Relaxed surfaces of KHf8B18 (P6/mmm)

Miller indices refer to the conventional cell with roughly a = 3.1 Å, c = 32.7 Å. A slab's termination, or an adsorbate's site, needn't be the most stable one. Unless it was free, the lattice is the bulk crystal's, which may come from another functional.

A (0001) slab (36 B, 16 Hf and 2 K atoms), relaxed in r2SCAN:
54
Lattice="3.1409 0 0 0 5.4401 0 0 0 48.2802" pbc="T T F"
K 0 0 7.925
B 1.57 0.911 10.303
B 0 1.817 10.294
B 0 3.623 10.294
B 1.57 4.529 10.303
Hf 0 0 11.964
Hf 1.57 2.72 11.963
B 1.57 0.907 13.712
B 0 1.813 13.709
B 0 3.627 13.709
B 1.57 4.533 13.712
Hf 0 0 15.453
Hf 1.57 2.72 15.454
B 1.57 0.907 17.189
B 0 1.813 17.189
B 0 3.627 17.189
B 1.57 4.533 17.189
Hf 0 0 18.926
Hf 1.57 2.72 18.926
B 1.57 0.907 20.664
B 0 1.813 20.664
B 0 3.627 20.664
B 1.57 4.533 20.664
Hf 0 0 22.403
Hf 1.57 2.72 22.403
B 1.57 0.907 24.14
B 0 1.813 24.14
B 0 3.627 24.14
B 1.57 4.533 24.14
Hf 0 0 25.877
Hf 1.57 2.72 25.877
B 1.57 0.907 27.617
B 0 1.813 27.617
B 0 3.627 27.617
B 1.57 4.533 27.617
Hf 0 0 29.354
Hf 1.57 2.72 29.354
B 1.57 0.907 31.091
B 0 1.813 31.091
B 0 3.627 31.091
B 1.57 4.533 31.091
Hf 0 0 32.826
Hf 1.57 2.72 32.827
B 1.57 0.907 34.572
B 0 1.813 34.569
B 0 3.627 34.569
B 1.57 4.533 34.572
Hf 0 0 36.317
Hf 1.57 2.72 36.316
B 1.57 0.903 37.986
B 0 1.809 37.977
B 0 3.631 37.977
B 1.57 4.537 37.986
K 1.57 2.72 40.355

A (0001) slab with K beyond the crystal's formula (18 B, 8 Hf and 2 K atoms), relaxed in r2SCAN:
28
Lattice="3.1409 0 0 -1.5704 2.7201 0 0 0 48.2802" pbc="T T F"
K 0 0 7.924
B 1.57 0.907 10.282
B 0 1.813 10.282
Hf 0 0 11.966
B 1.57 0.907 13.708
B 0 1.813 13.708
Hf 0 0 15.448
B 1.57 0.907 17.187
B 0 1.813 17.187
Hf 0 0 18.926
B 1.57 0.907 20.662
B 0 1.813 20.662
Hf 0 0 22.401
B 1.57 0.907 24.14
B 0 1.813 24.14
Hf 0 0 25.88
B 1.57 0.907 27.618
B 0 1.813 27.618
Hf 0 0 29.354
B 1.57 0.907 31.093
B 0 1.813 31.093
Hf 0 0 32.833
B 1.57 0.907 34.572
B 0 1.813 34.572
Hf 0 0 36.314
B 1.57 0.907 37.998
B 0 1.813 37.998
K 0 0 40.356
